Relaxed structures: I41/amd YVO4(100) on R-3c In5Cl9(10-11)

2 cells of YVO4(100) on 1 of In5Cl9(10-11), with [011] along [1-10-1]; the film is strained by −2.8% and −4.6% in the plane and +2.1% along its normal. The learned potential PET-MAD placed the film on the substrate, for up to three pairs of terminations. DFT then relaxed up to 6 Å on each side of the interface, with the rest of the substrate held and the rest of the film rigid, and the same atoms of each slab alone.

The interface (36 Cl, 20 In, 96 O, 24 V and 24 Y atoms), relaxed in r2SCAN+rVV10:
200
Lattice="9.1239 0 0 0.9469 9.0746 0 0 0 56" pbc="T T F"
Cl 2.368 8.565 7.159
Cl 8.801 2.598 8.834
Cl 7.977 8.559 8.793
In 0.363 0.292 9.13
In 4.637 7.398 9.25
Cl 7.328 5.295 10.149
Cl 1.488 6.905 10.194
Cl 2.474 0.838 10.355
In 6.17 2.388 10.42
In 8.195 7.344 11.097
Cl 8.372 0.577 11.688
In 0.986 3.683 11.801
Cl 4.034 5.155 11.784
Cl 6.075 8.334 11.859
Cl 6.969 3.365 13.313
Cl 8.946 6.507 13.285
In 2.754 8.055 13.264
Cl 3.715 2.031 13.447
In 4.828 4.351 13.955
Cl 0.462 1.792 14.719
In 6.438 0.298 14.879
Cl 2.397 4.783 14.879
Cl 5.573 6.396 15.038
In 2.574 2.32 15.802
Cl 5.006 3.199 16.32
Cl 1.011 7.575 16.333
Cl 3.379 0.112 16.43
In 8.263 4.694 16.372
Cl 7.639 1.594 17.844
Cl 1.83 3.206 17.941
In 3.701 6.087 17.902
Cl 6.959 7.582 17.954
In 9.39 8.461 18.472
Cl 6.392 4.385 19.236
In 4.58 1.408 19.396
Cl 9.568 5.998 19.396
Cl 2.378 8.989 19.555
In 7.136 6.431 20.32
Cl 8.222 8.752 20.822
Cl 5.002 7.429 21
Cl 3.006 4.422 21.069
In 8.896 2.816 21.341
In 1.77 7.172 22.161
Cl 5.86 2.461 22.339
Cl 2.689 1.217 22.467
Cl 7.922 5.626 22.492
In 3.836 3.533 23.186
In 5.841 8.412 23.737
Cl 8.51 0.897 23.851
Cl 1.363 3.861 24.157
Cl 4.728 5.489 24.305
In 1.569 1.379 24.842
Cl 3.182 8.19 25.275
Cl 3.947 2.233 25.458
In 7.184 3.788 25.999
Cl 0.33 2 26.977
O 6.317 2.587 28.038
O 2.993 0.71 28.108
O 7.955 5.163 28.093
O 2.204 7.095 28.141
O 8.745 7.839 29.015
O 3.711 3.289 29.07
O 1.422 4.496 29.09
O 6.492 9.071 29.113
V 5.409 3.283 29.281
V 1.317 7.801 29.337
V 4.779 9.059 29.321
Y 7.458 1.041 29.421
Y 1.799 2.207 29.415
V 8.857 4.52 29.363
O 5.585 4.975 29.416
O 4.625 7.347 29.426
Y 3.318 5.576 29.46
Y 6.862 6.788 29.47
O 0.558 0.407 29.613
O 8.646 2.871 29.708
O 3.271 0.799 30.712
O 5.939 2.472 30.673
O 8.338 5.438 30.704
O 1.835 6.932 30.718
O 7.581 0.676 31.658
O 1.639 2.61 31.668
O 3.55 5.235 31.667
O 6.628 7.123 31.67
O 0.94 0.033 32.901
O 8.281 3.255 32.901
O 5.993 4.562 32.926
O 4.183 7.797 32.939
Y 2.881 1.039 32.97
Y 6.342 2.249 32.964
V 0.85 3.307 32.991
V 4.301 4.514 33.002
Y 7.925 5.574 32.982
Y 2.248 6.788 32.975
V 5.872 7.848 33.004
V 9.32 9.054 32.989
O 5.124 0.443 33.08
O 4.106 2.843 33.073
O 1.039 4.98 33.08
O 9.13 7.384 33.085
O 7.725 0.748 34.338
O 1.502 2.54 34.339
O 3.637 5.285 34.338
O 6.538 7.077 34.339
O 3.155 0.747 35.263
O 6.071 2.538 35.262
O 8.19 5.284 35.263
O 1.983 7.075 35.262
O 5.506 0.025 36.612
O 0.58 0.446 36.614
Y 7.436 1.036 36.615
Y 1.79 2.249 36.614
O 8.646 2.838 36.616
O 3.721 3.26 36.612
V 5.406 3.303 36.612
V 8.856 4.519 36.613
O 1.418 4.563 36.612
O 5.615 4.984 36.614
Y 3.347 5.573 36.615
Y 6.825 6.787 36.614
O 4.558 7.375 36.616
V 1.317 7.841 36.612
O 8.757 7.797 36.612
V 4.768 9.056 36.613
O 3.163 0.748 37.966
O 6.064 2.54 37.967
O 8.199 5.285 37.966
O 1.976 7.077 37.967
O 7.717 0.747 38.891
O 1.509 2.538 38.89
O 3.628 5.284 38.891
O 6.545 7.075 38.89
O 0.945 0.025 40.24
O 5.141 0.446 40.242
Y 2.874 1.036 40.242
Y 6.352 2.249 40.242
O 4.084 2.838 40.244
V 0.844 3.303 40.24
O 8.283 3.26 40.24
V 4.294 4.519 40.241
O 5.98 4.563 40.24
O 1.053 4.984 40.242
Y 7.909 5.573 40.242
Y 2.264 6.787 40.242
O 9.119 7.375 40.244
O 4.194 7.797 40.24
V 5.879 7.841 40.24
V 9.33 9.056 40.241
O 7.725 0.748 41.594
O 1.502 2.54 41.595
O 3.637 5.285 41.594
O 6.538 7.077 41.595
O 3.155 0.747 42.519
O 6.071 2.538 42.517
O 8.19 5.284 42.519
O 1.983 7.075 42.517
O 5.516 0.015 43.858
O 0.575 0.436 43.852
Y 7.446 1.031 43.887
Y 1.78 2.255 43.892
O 8.652 2.849 43.855
O 3.711 3.269 43.852
V 5.397 3.3 43.853
V 8.865 4.523 43.854
O 1.428 4.553 43.858
O 5.61 4.973 43.852
Y 3.358 5.568 43.887
Y 6.815 6.792 43.892
O 4.563 7.387 43.855
V 1.308 7.837 43.853
O 8.746 7.807 43.852
V 4.776 9.06 43.854
O 3.132 0.76 45.189
O 6.094 2.527 45.189
O 8.168 5.297 45.189
O 2.006 7.064 45.189
O 7.725 0.713 46.162
O 1.498 2.566 46.167
O 3.636 5.251 46.162
O 6.534 7.103 46.167
Y 2.859 1.049 47.4
Y 6.363 2.221 47.397
Y 7.895 5.586 47.4
Y 2.274 6.759 47.397
O 4.122 2.823 47.641
V 0.848 3.28 47.586
O 8.258 3.294 47.641
V 4.287 4.529 47.578
O 6.002 4.513 47.641
O 9.157 7.36 47.641
O 4.17 7.832 47.641
V 5.884 7.818 47.586
O 1.913 9.05 47.641
V 9.323 9.066 47.578
O 5.099 0.45 47.659
O 1.011 4.987 47.659
O 7.621 0.831 48.779
O 1.605 2.437 48.784
O 3.533 5.369 48.779
O 6.64 6.974 48.784

The strained slab of I41/amd YVO4(100) alone (96 O, 24 V and 24 Y atoms), relaxed in r2SCAN+rVV10:
144
Lattice="9.1239 0 0 0.9469 9.0746 0 0 0 34.56" pbc="T T F"
O 3.038 0.841 6.92
O 6.164 2.467 6.921
O 8.073 5.378 6.925
O 2.07 6.998 6.92
V 3.798 0.012 8.125
O 0.531 0.468 8.076
O 8.666 2.841 8.098
O 3.684 3.308 8.054
V 5.4 3.293 8.125
O 1.426 4.536 8.066
V 8.834 4.551 8.131
O 5.567 5.003 8.093
O 4.578 7.378 8.085
V 1.313 7.833 8.124
O 8.721 7.844 8.067
O 6.462 9.073 8.058
Y 7.411 1.062 8.304
Y 1.788 2.244 8.306
Y 3.323 5.6 8.304
Y 6.823 6.782 8.305
O 3.162 0.736 9.545
O 6.031 2.568 9.545
O 8.198 5.276 9.549
O 1.953 7.115 9.544
O 7.673 0.768 10.515
O 1.532 2.547 10.517
O 3.58 5.302 10.515
O 6.566 7.086 10.516
O 0.942 0.035 11.841
Y 2.874 1.045 11.815
Y 6.329 2.27 11.814
O 8.26 3.28 11.84
O 5.977 4.572 11.837
Y 7.909 5.583 11.817
Y 2.24 6.808 11.814
O 4.172 7.817 11.84
V 8.379 0 11.852
O 5.128 0.452 11.865
O 4.075 2.863 11.869
V 0.824 3.316 11.852
V 4.289 4.537 11.852
O 1.039 4.99 11.867
O 9.11 7.401 11.865
V 5.859 7.853 11.852
O 7.713 0.763 13.19
O 1.49 2.555 13.191
O 3.624 5.3 13.19
O 6.525 7.092 13.191
O 3.143 0.761 14.115
O 6.059 2.552 14.114
O 8.178 5.299 14.115
O 1.97 7.09 14.114
O 5.494 0.04 15.464
O 0.567 0.461 15.466
Y 7.423 1.05 15.466
Y 1.778 2.264 15.466
O 8.633 2.853 15.468
O 3.709 3.275 15.464
V 5.393 3.318 15.464
V 8.844 4.534 15.465
O 1.405 4.577 15.464
O 5.602 4.998 15.466
Y 3.335 5.588 15.466
Y 6.813 6.801 15.466
O 4.545 7.39 15.468
O 8.744 7.812 15.464
V 1.305 7.855 15.464
V 4.755 9.071 15.465
O 3.151 0.763 16.818
O 6.052 2.555 16.819
O 8.186 5.3 16.818
O 1.963 7.092 16.819
O 7.704 0.761 17.743
O 1.497 2.552 17.742
O 3.616 5.299 17.743
O 6.532 7.09 17.742
O 0.932 0.04 19.092
O 5.129 0.461 19.094
Y 2.861 1.05 19.094
Y 6.34 2.264 19.094
O 4.072 2.853 19.096
V 0.831 3.318 19.092
O 8.271 3.275 19.092
V 4.282 4.534 19.093
O 5.967 4.577 19.092
O 1.04 4.998 19.094
Y 7.897 5.588 19.094
Y 2.251 6.801 19.094
O 9.107 7.39 19.096
O 4.182 7.812 19.092
V 5.867 7.855 19.092
V 9.317 9.071 19.093
O 7.713 0.763 20.445
O 1.49 2.555 20.447
O 3.624 5.3 20.445
O 6.525 7.092 20.447
O 3.143 0.761 21.37
O 6.059 2.552 21.369
O 8.178 5.299 21.37
O 1.97 7.09 21.369
V 3.817 0 22.706
O 5.504 0.03 22.71
O 0.563 0.451 22.704
Y 7.434 1.046 22.739
Y 1.767 2.269 22.743
O 8.639 2.864 22.707
O 3.699 3.284 22.704
V 5.384 3.315 22.705
V 8.852 4.537 22.706
O 1.415 4.567 22.71
O 5.598 4.988 22.704
Y 3.345 5.583 22.739
Y 6.802 6.807 22.743
O 4.551 7.401 22.707
O 8.734 7.821 22.704
V 1.296 7.852 22.705
O 3.12 0.774 24.041
O 6.082 2.542 24.041
O 8.155 5.312 24.041
O 1.993 7.079 24.041
O 7.712 0.728 25.014
O 1.486 2.58 25.019
O 3.624 5.265 25.014
O 6.521 7.118 25.019
Y 6.35 2.236 26.249
Y 2.262 6.773 26.249
Y 2.847 1.064 26.252
Y 7.882 5.601 26.252
V 8.363 0.006 26.43
V 0.836 3.295 26.438
V 4.275 4.544 26.43
V 5.871 7.832 26.438
O 5.087 0.464 26.511
O 4.109 2.838 26.493
O 8.246 3.309 26.493
O 5.989 4.528 26.493
O 0.998 5.002 26.511
O 9.145 7.375 26.493
O 4.157 7.846 26.493
O 1.901 9.065 26.493
O 7.609 0.846 27.631
O 1.592 2.452 27.636
O 3.52 5.383 27.631
O 6.627 6.989 27.636

The interface (36 Cl, 20 In, 96 O, 24 V and 24 Y atoms), relaxed in r2SCAN+rVV10:
200
Lattice="9.1239 0 0 0.9469 9.0746 0 0 0 56" pbc="T T F"
Cl 1.938 8.443 7.045
In 9.223 5.989 7.651
Cl 8.779 2.614 8.678
Cl 7.958 8.536 8.789
In 0.42 0.363 9.153
Cl 7.39 5.328 10.101
Cl 1.449 6.865 10.131
Cl 2.513 0.908 10.265
In 5.847 2.306 10.474
In 8.152 7.384 11.15
Cl 8.446 0.589 11.604
Cl 4.066 5.149 11.811
In 0.988 3.638 11.926
Cl 6.117 8.448 11.937
In 2.993 8.046 13.068
Cl 6.954 3.341 13.313
Cl 8.98 6.526 13.278
Cl 3.7 2.031 13.462
In 4.828 4.351 13.986
Cl 0.462 1.792 14.75
In 6.438 0.298 14.91
Cl 2.397 4.783 14.91
Cl 5.573 6.396 15.069
In 2.574 2.32 15.834
Cl 5.006 3.199 16.351
In 8.263 4.694 16.403
Cl 1.011 7.575 16.364
Cl 3.379 0.112 16.461
Cl 7.639 1.594 17.875
In 3.701 6.087 17.933
Cl 1.83 3.206 17.972
Cl 6.959 7.582 17.985
In 9.39 8.461 18.503
Cl 6.392 4.385 19.267
In 4.58 1.408 19.427
Cl 9.568 5.998 19.427
Cl 2.378 8.989 19.586
In 7.136 6.431 20.351
Cl 8.242 8.739 20.867
Cl 4.991 7.446 20.993
Cl 2.946 4.219 21.062
In 8.908 2.817 21.375
In 1.948 7.091 22.162
Cl 5.78 2.304 22.421
Cl 7.868 5.61 22.517
Cl 2.564 1.055 22.615
In 3.756 3.419 23.24
In 5.959 8.55 23.698
Cl 8.481 0.579 24.022
Cl 1.209 3.771 24.074
Cl 4.472 5.507 24.169
In 1.453 1.348 25.017
Cl 3.814 2.242 25.539
Cl 3.145 8.158 25.529
In 0.702 6.478 26.243
Cl 0.285 2.177 27.052
O 2.93 0.814 28.226
O 6.167 2.599 28.222
O 7.956 5.369 28.236
O 2.02 7.106 28.212
O 8.66 7.927 29.148
O 3.607 3.381 29.242
O 1.337 4.602 29.22
O 5.452 0.052 29.299
V 3.734 0.067 29.449
V 5.321 3.356 29.42
Y 7.348 1.149 29.549
Y 1.702 2.303 29.511
V 8.768 4.624 29.49
O 5.506 5.063 29.527
O 4.492 7.431 29.507
V 1.215 7.888 29.473
Y 3.25 5.636 29.617
Y 6.754 6.861 29.611
O 0.474 0.485 29.691
O 8.556 2.959 29.79
O 3.145 0.861 30.839
O 5.862 2.559 30.827
O 8.24 5.516 30.85
O 1.75 7.042 30.846
O 7.505 0.751 31.79
O 1.524 2.676 31.795
O 3.455 5.329 31.811
O 6.509 7.182 31.81
O 0.843 0.102 33.05
O 8.181 3.329 33.045
V 8.276 0.052 33.128
Y 2.78 1.113 33.099
Y 6.244 2.322 33.094
V 0.75 3.377 33.124
V 4.202 4.588 33.142
O 5.891 4.634 33.08
Y 7.825 5.644 33.12
Y 2.147 6.862 33.121
O 4.079 7.873 33.089
V 5.768 7.92 33.143
O 5.025 0.515 33.201
O 4.001 2.918 33.201
O 0.943 5.051 33.206
O 9.029 7.455 33.212
O 7.623 0.82 34.475
O 1.4 2.611 34.477
O 3.535 5.357 34.475
O 6.436 7.149 34.477
O 3.053 0.818 35.4
O 5.97 2.609 35.399
O 8.089 5.355 35.4
O 1.881 7.146 35.399
O 5.405 0.097 36.749
O 3.619 3.331 36.749
V 5.304 3.375 36.75
O 1.316 4.634 36.749
V 1.216 7.912 36.75
O 8.655 7.869 36.749
V 3.719 0.053 36.75
O 0.478 0.518 36.752
Y 7.334 1.107 36.752
Y 1.688 2.321 36.751
O 8.544 2.91 36.753
V 8.755 4.59 36.75
O 5.513 5.055 36.752
Y 3.246 5.645 36.752
Y 6.724 6.858 36.751
O 4.456 7.447 36.753
O 3.062 0.82 38.103
O 5.962 2.611 38.104
O 8.097 5.357 38.103
O 1.874 7.149 38.104
O 7.615 0.818 39.028
O 1.408 2.609 39.027
O 3.527 5.355 39.028
O 6.443 7.146 39.027
O 0.843 0.097 40.377
V 8.281 0.053 40.378
O 5.04 0.518 40.379
Y 2.772 1.107 40.38
Y 6.25 2.321 40.379
O 3.982 2.91 40.381
O 8.181 3.331 40.377
V 0.742 3.375 40.377
V 4.193 4.59 40.378
O 5.878 4.634 40.377
O 0.951 5.055 40.379
Y 7.808 5.645 40.38
Y 2.162 6.858 40.379
O 9.018 7.447 40.381
O 4.093 7.869 40.377
V 5.777 7.912 40.377
O 7.623 0.82 41.731
O 1.4 2.611 41.732
O 3.535 5.357 41.731
O 6.436 7.149 41.732
O 3.053 0.818 42.656
O 5.97 2.609 42.655
O 8.089 5.355 42.656
O 1.881 7.146 42.655
V 3.728 0.057 43.991
O 5.415 0.087 43.995
O 0.473 0.507 43.99
Y 7.345 1.103 44.024
Y 1.678 2.326 44.029
O 8.55 2.921 43.992
O 3.609 3.341 43.989
V 5.295 3.371 43.99
O 1.326 4.624 43.995
V 8.763 4.594 43.991
O 5.509 5.045 43.99
Y 3.256 5.64 44.024
Y 6.713 6.863 44.029
O 4.462 7.458 43.992
V 1.206 7.909 43.99
O 8.645 7.878 43.989
O 3.031 0.831 45.326
O 5.992 2.598 45.326
O 8.066 5.368 45.326
O 1.904 7.136 45.326
O 7.623 0.785 46.299
O 1.397 2.637 46.304
O 3.535 5.322 46.299
O 6.432 7.174 46.304
Y 2.758 1.121 47.537
Y 6.261 2.293 47.535
Y 7.793 5.658 47.537
Y 2.172 6.83 47.535
V 8.274 0.063 47.715
V 0.747 3.352 47.723
V 4.186 4.6 47.715
V 5.782 7.889 47.723
O 0.865 0.047 47.779
O 4.998 0.521 47.796
O 4.02 2.894 47.778
O 8.156 3.366 47.778
O 5.9 4.584 47.779
O 0.909 5.058 47.796
O 9.056 7.432 47.778
O 4.068 7.903 47.778
O 7.52 0.903 48.916
O 1.503 2.508 48.921
O 3.431 5.44 48.916
O 6.538 7.046 48.921
